Relaxed structures from a DFT study of the aqueous cleavage of the Si-O bond of Si(OSiH3)2(CH3)-OSiH3 (a cluster model of a low-k organosilicate) by F⁻; 3 further explicit waters

They can include metastable forms and fragments. Learned potentials proposed many of the starting structures.

The reactants' complex (1 C, 1 F, 18 H, 6 O and 4 Si atoms, charge -1, singlet), relaxed in B3LYP-D4 in a continuum of water:
30
pbc="F F F"
C 0.508 -2.298 -1.648
Si 0.186 -0.83 -0.592
O -0.07 -1.247 0.972
Si -0.986 -2.259 1.913
O -1.136 0 -1.087
Si -1.785 0.725 -2.429
O 1.44 0.223 -0.605
Si 3.071 0.303 -0.323
F -0.623 2.774 1.941
O -2.526 1.102 1.319
O 0.323 2.998 -0.479
O 1.046 0.922 2.708
H 0.662 -1.995 -2.696
H 1.409 -2.833 -1.306
H -0.344 -2.996 -1.611
H -2.35 -2.372 1.347
H -1.036 -1.684 3.274
H -0.349 -3.596 1.949
H -2.519 -0.292 -3.219
H -0.704 1.311 -3.255
H -2.716 1.777 -1.97
H 3.44 -0.637 0.761
H 3.396 1.692 0.064
H 3.795 -0.059 -1.564
H -2.156 0.654 0.541
H -1.817 1.753 1.576
H 0.7 2.117 -0.634
H -0.044 2.94 0.446
H 0.767 0.162 2.171
H 0.419 1.647 2.436

The products' complex (1 C, 1 F, 18 H, 6 O and 4 Si atoms, charge -1, singlet), relaxed in B3LYP-D4 in a continuum of water:
30
pbc="F F F"
C 1.728 -0.777 -2.067
Si 1.664 -1.153 -0.28
O 1.915 0.168 0.637
Si 2.262 0.724 2.16
O 0.289 -1.903 0.157
Si -0.461 -2.897 1.249
O -1.58 1.177 -0.47
Si -1.934 0.934 1.082
F 2.863 -2.184 0.096
O -1.813 -0.985 -1.99
O -3.023 2.849 -1.929
O 0.671 2.495 -0.961
H 0.929 -0.075 -2.344
H 2.698 -0.323 -2.325
H 1.603 -1.7 -2.655
H 1.864 2.146 2.224
H 1.528 -0.072 3.169
H 3.721 0.597 2.391
H 0.309 -4.159 1.362
H -0.525 -2.235 2.571
H -1.82 -3.176 0.741
H -2.447 -0.446 1.347
H -2.986 1.87 1.59
H -0.757 1.113 1.986
H -1.727 -0.162 -1.423
H -0.18 1.998 -0.782
H -1.201 -1.609 -1.572
H -2.463 3.631 -2.04
H 1.349 1.93 -0.56
H -2.478 2.224 -1.363

An intermediate (1 C, 1 F, 18 H, 6 O and 4 Si atoms, charge -1, singlet), relaxed in B3LYP-D4 in a continuum of water:
30
pbc="F F F"
C 0.911 1.652 0.792
Si 0.496 -0.173 0.835
O -1.111 -0.698 0.718
Si -1.875 -1.564 -0.459
O 1.705 -1.333 0.996
Si 2.36 -2.134 2.268
O 0.653 -0.319 -0.968
Si 1.783 -1.139 -1.818
F 0.296 -0.169 2.584
O -2.809 1.406 1.564
O -2.48 2.866 -0.799
O -0.609 1.619 -2.362
H 1.876 1.798 0.278
H 0.156 2.195 0.203
H 0.969 2.113 1.788
H -2.225 -0.746 -1.644
H -1.081 -2.74 -0.887
H -3.14 -2.053 0.146
H 3.021 -1.217 3.231
H 3.392 -3.047 1.714
H 1.355 -2.953 2.991
H 1.709 -2.613 -1.643
H 3.171 -0.7 -1.513
H 1.535 -0.854 -3.259
H -2.229 0.634 1.407
H -2.7 1.945 0.748
H -2.113 3.744 -0.614
H -0.158 0.894 -1.852
H -1.062 1.166 -3.089
H -1.795 2.418 -1.358

A reactant or product on its own (1 C, 1 F, 9 H, 2 O and 3 Si atoms, singlet), relaxed in B3LYP-D4 in a continuum of water:
16
pbc="F F F"
C -0.377 2.543 0.232
Si -0.666 0.748 0.025
F -2.25 0.49 -0.224
O 0.102 0.145 -1.268
Si 0.617 -1.086 -2.237
O -0.282 -0.096 1.358
Si 0.253 -1.49 2.06
H 0.693 2.738 0.402
H -0.693 3.091 -0.67
H -0.943 2.929 1.094
H -0.254 -2.271 -2.054
H 0.556 -0.625 -3.643
H 2.013 -1.43 -1.879
H -0.883 -2.16 2.733
H 0.818 -2.381 1.019
H 1.296 -1.144 3.052
